Relaxed point defects in In7AlSb8 (F-43m)

Each is one defect in a periodic cell, named by the atoms that it adds and removes. Nearby atoms may have rearranged, and its site needn't be the most stable one. Unless it was free, the lattice is the bulk crystal's, which may come from another functional.

One interstitial N atom (Al4In28NSb32, charge -2, atomic moments summing to 0.6 μB), loosely relaxed in r2SCAN+rVV10:
65
Lattice="0 12.9466 0 -12.9466 0 0 0 0 12.9466" pbc="T T T"
Al -6.497 0.012 0.023
In -0.002 0.005 0.008
In -9.651 3.192 0.036
Al -0.041 6.505 0.043
In -3.175 9.635 0.059
Sb -4.866 4.872 1.444
Sb -11.368 4.906 1.516
Sb -4.897 11.362 1.513
Sb -1.624 1.635 1.63
Sb -7.899 1.661 1.648
Sb -8.097 8.108 1.62
Sb -11.344 11.332 1.646
Sb -1.71 7.855 1.708
In -9.669 0.076 3.182
In -12.871 3.23 3.224
In -9.78 6.507 3.209
In -0.064 9.638 3.174
In -6.502 9.799 3.225
In -3.203 12.855 3.202
In -6.169 3.503 3.523
In -3.567 6.19 3.567
Sb -4.86 1.402 4.855
Sb -11.387 1.526 4.918
N -4.861 4.818 4.86
Sb -8.208 4.907 4.89
Sb -1.442 4.878 4.869
Sb -11.326 8.152 4.867
Sb -4.945 8.238 4.945
Sb -8.184 11.328 4.862
Sb -1.515 11.362 4.898
Al -5.913 5.905 5.911
In -3.52 3.498 6.164
Al -0.024 0.01 6.501
In -9.764 3.221 6.488
In -12.865 6.514 6.531
In -3.223 9.796 6.503
In -6.504 12.851 6.506
In -9.66 9.656 6.586
Sb -1.649 1.665 7.894
Sb -7.877 7.904 7.88
Sb -11.382 11.383 8.048
Sb -8.083 1.62 8.083
Sb -1.619 8.112 8.104
Sb -11.292 4.878 8.16
Sb -4.888 4.908 8.203
Sb -4.858 11.329 8.182
In -0.038 3.199 9.645
In -9.711 0.007 9.711
In -3.181 0.082 9.669
In -9.648 6.629 9.657
In -12.942 9.736 9.741
In -6.584 9.66 9.657
In -6.489 3.223 9.761
In -3.211 6.505 9.78
Sb -11.337 1.626 11.331
Sb -8.157 4.873 11.3
Sb -4.871 8.151 11.323
Sb -1.647 11.34 11.349
Sb -4.916 1.531 11.387
Sb -1.516 4.907 11.37
Sb -11.402 8.037 11.405
Sb -8.046 11.385 11.38
In -3.216 3.226 12.875
In -6.523 6.509 12.869
In -9.731 9.732 12.941

One interstitial N atom (Al8In56NSb64, charge +1), relaxed in r2SCAN+rVV10:
129
Lattice="-12.9466 0 12.9466 0 12.9466 12.9466 -12.9466 12.9466 0" pbc="T T T"
Sb -1.583 1.682 1.618
Sb -4.845 4.861 1.608
Sb -8.1 8.08 1.608
Sb -11.346 11.32 1.598
In -3.2 0.04 3.234
In -6.475 3.248 3.229
In -3.23 6.47 3.245
In -9.708 12.898 3.235
Sb -11.333 8.08 4.843
Sb -8.094 11.283 4.846
Sb -4.857 1.628 4.851
Sb -1.615 4.837 4.86
Sb -8.031 4.914 4.911
Sb -4.901 8.034 4.908
Sb -14.527 11.365 4.897
Sb -11.472 14.39 4.882
In -9.71 3.245 6.466
Al -6.473 6.481 6.474
In -0.031 6.467 6.484
In -16.175 9.724 6.483
In -9.726 9.686 6.486
Al -13.002 12.882 6.498
In -6.493 12.91 6.453
In -16.187 16.174 6.491
In -9.961 15.936 6.658
Sb -4.908 4.917 8.034
Sb -8.036 8.039 8.042
Sb -11.407 11.342 8.05
Sb -14.507 14.509 8.046
Sb -8.09 1.622 8.083
Sb -11.328 4.86 8.096
Sb -14.581 8.066 8.088
Sb -1.62 8.106 8.108
Sb -17.791 11.348 8.096
Sb -4.849 11.34 8.091
Sb -11.346 17.841 8.135
Sb -8.089 14.476 8.15
In -9.712 0.042 9.745
In -9.698 6.474 9.713
In -19.409 9.718 9.706
In -12.947 9.655 9.73
In -6.475 9.713 9.704
In -16.167 12.951 9.725
In -19.396 16.168 9.699
In -12.962 16.176 9.733
In -16.181 19.406 9.711
In -9.735 12.865 9.755
Sb -8.081 4.837 11.321
Sb -17.801 8.068 11.304
Sb -4.84 8.105 11.323
Sb -14.556 11.306 11.332
Sb -1.621 11.359 11.322
Sb -11.327 14.553 11.333
Sb -4.92 14.581 11.324
Sb -8.089 17.791 11.315
Sb -11.331 1.681 11.359
Sb -14.507 4.963 11.381
Sb -11.361 8.016 11.405
Sb -20.995 11.359 11.353
Sb -8.015 11.367 11.409
Sb -17.843 14.509 11.385
Sb -14.51 17.86 11.389
Sb -11.388 20.991 11.371
In -12.948 0.027 12.945
In -16.169 3.258 12.91
In -6.466 6.466 12.913
In -16.158 9.655 12.939
Al -19.398 12.877 12.883
In -12.946 12.931 12.95
Al -6.469 13.012 12.906
In -16.173 16.184 12.941
Al -12.948 19.432 12.941
In -6.476 19.412 12.937
Al -12.862 6.446 13.026
In -9.711 9.708 12.952
In -3.231 9.735 12.951
In -22.654 16.232 13.007
In -9.714 16.184 12.952
Sb -21.017 14.383 14.405
Sb -14.486 8.014 14.527
Sb -7.998 8.159 14.542
Sb -17.84 11.341 14.48
Sb -4.868 11.487 14.458
Sb -8.039 14.524 14.509
Sb -11.391 17.861 14.498
Sb -14.519 20.99 14.5
Sb -11.32 11.332 14.577
Sb -14.56 14.558 14.564
Sb -17.774 17.842 14.558
Sb -11.175 5.007 14.714
In -19.25 15.925 15.931
In -6.381 9.807 16.137
In -19.401 9.683 16.162
In -12.94 9.7 16.183
In -16.136 12.864 16.152
In -9.696 12.959 16.193
In -25.822 16.228 16.186
In -12.933 16.181 16.176
In -9.71 19.397 16.178
In -16.162 19.451 16.212
In -12.957 22.647 16.179
In -22.394 19.673 16.441
Sb -8.088 11.317 17.795
Sb -17.746 14.477 17.797
Sb -21.042 17.013 17.801
Sb -14.568 17.787 17.801
Sb -17.824 21.072 17.817
Sb -11.346 8.153 17.894
Sb -14.484 11.366 17.873
Sb -11.38 14.522 17.853
N -20.905 19.007 17.896
Al -19.723 19.674 19.101
In -16.185 9.709 19.412
In -6.476 12.941 19.409
Al -12.99 13.014 19.422
In -16.276 16.252 19.422
In -12.949 19.41 19.415
In -9.753 9.814 19.501
Sb -18.082 17.987 20.752
Sb -11.433 11.489 21.019
Sb -14.57 14.583 20.969
Sb -21.018 21.069 20.999
In -16.188 12.985 22.649
In -19.409 16.251 22.563
In -16.279 19.361 22.556
In -12.936 9.737 22.66
In -12.979 16.207 22.663
In -22.623 19.456 22.669
In -22.658 22.649 25.878

One interstitial N atom (Al8In56NSb64, atomic moments summing to 0.5 μB), loosely relaxed in r2SCAN+rVV10:
129
Lattice="-12.9466 0 12.9466 0 12.9466 12.9466 -12.9466 12.9466 0" pbc="T T T"
Sb -1.581 1.693 1.626
Sb -4.849 4.868 1.61
Sb -8.1 8.09 1.61
Sb -11.344 11.332 1.6
In -3.197 0.05 3.235
In -6.475 3.255 3.232
In -9.708 12.919 3.238
Sb -11.334 8.085 4.844
Sb -8.094 11.298 4.85
Sb -4.855 1.634 4.855
Sb -1.611 4.848 4.864
Sb -8.032 4.918 4.913
Sb -4.903 8.042 4.909
Sb -14.53 11.366 4.897
Sb -11.479 14.399 4.886
In -6.475 0.005 6.468
In -9.714 3.255 6.47
Al -6.473 6.488 6.475
In -0.023 6.48 6.483
In -16.176 9.728 6.48
In -9.726 9.699 6.484
Al -13.003 12.888 6.49
In -6.494 12.936 6.454
In -16.184 16.183 6.491
In -9.941 15.934 6.645
Sb -4.909 4.921 8.035
Sb -8.038 8.044 8.042
Sb -14.506 14.513 8.046
Sb -8.09 1.632 8.088
Sb -11.334 4.868 8.099
Sb -14.586 8.073 8.094
Sb -1.619 8.111 8.108
Sb -4.858 11.347 8.09
Sb -17.791 11.351 8.098
Sb -11.407 11.351 8.051
Sb -11.337 17.84 8.119
Sb -8.103 14.475 8.162
In -9.713 0.053 9.749
In -12.98 3.264 9.721
In -9.699 6.481 9.717
In -19.412 9.726 9.709
In -12.947 9.665 9.73
In -6.475 9.718 9.707
In -16.167 12.959 9.726
In -19.398 16.18 9.706
In -12.951 16.186 9.725
In -16.179 19.413 9.711
In -9.729 12.861 9.765
Sb -8.081 4.846 11.33
Sb -17.8 8.074 11.304
Sb -4.838 8.108 11.326
Sb -14.556 11.311 11.334
Sb -1.619 11.367 11.328
Sb -11.325 14.555 11.332
Sb -4.922 14.584 11.326
Sb -8.088 17.798 11.315
Sb -11.325 1.693 11.365
Sb -14.515 4.965 11.379
Sb -11.366 8.021 11.407
Sb -20.995 11.365 11.355
Sb -8.016 11.363 11.419
Sb -17.846 14.512 11.387
Sb -14.506 17.86 11.386
Sb -11.389 20.994 11.371
In -12.947 0.044 12.949
In -16.171 3.263 12.915
In -6.465 6.479 12.922
In -16.164 9.666 12.942
Al -19.407 12.887 12.887
In -12.946 12.942 12.949
Al -6.471 13.018 12.907
In -16.173 16.191 12.941
Al -12.951 19.437 12.941
Al -12.869 6.446 13.026
In -9.711 9.71 12.957
In -3.231 9.744 12.954
In -9.713 16.191 12.95
In -22.657 16.25 13.023
Sb -21.011 14.399 14.409
Sb -14.488 8.021 14.525
Sb -8 8.168 14.547
Sb -17.842 11.352 14.482
Sb -4.87 11.495 14.461
Sb -8.041 14.528 14.512
Sb -11.391 17.866 14.498
Sb -14.52 20.994 14.502
Sb -11.32 11.339 14.575
Sb -14.561 14.56 14.564
Sb -17.776 17.84 14.558
Sb -11.178 5.037 14.714
In -19.246 15.926 15.947
In -6.382 9.816 16.139
In -16.176 6.479 16.193
In -19.404 9.699 16.166
In -12.937 9.706 16.183
In -16.125 12.861 16.161
In -9.696 12.961 16.197
In -25.811 16.247 16.184
In -12.934 16.186 16.175
In -9.71 19.406 16.179
In -16.167 19.454 16.212
In -12.955 22.657 16.177
In -22.384 19.688 16.452
Sb -8.085 11.322 17.802
Sb -17.73 14.472 17.788
Sb -21.033 17.03 17.803
Sb -14.567 17.791 17.801
Sb -17.828 21.076 17.819
Sb -11.344 8.166 17.892
Sb -14.474 11.363 17.876
Sb -11.38 14.527 17.854
N -20.915 19.037 17.909
Al -19.725 19.681 19.111
In -16.186 9.72 19.417
Al -12.992 13.023 19.424
In -16.281 16.256 19.416
In -12.955 19.423 19.417
In -9.756 9.825 19.504
Sb -18.083 17.986 20.755
Sb -11.434 11.498 21.022
Sb -14.574 14.589 20.971
Sb -21.021 21.081 21.004
In -19.416 16.251 22.561
In -16.284 19.362 22.556
In -12.938 9.745 22.663
In -16.19 12.988 22.651
In -22.627 19.46 22.664
In -19.424 19.424 25.883
In -22.662 22.658 25.879
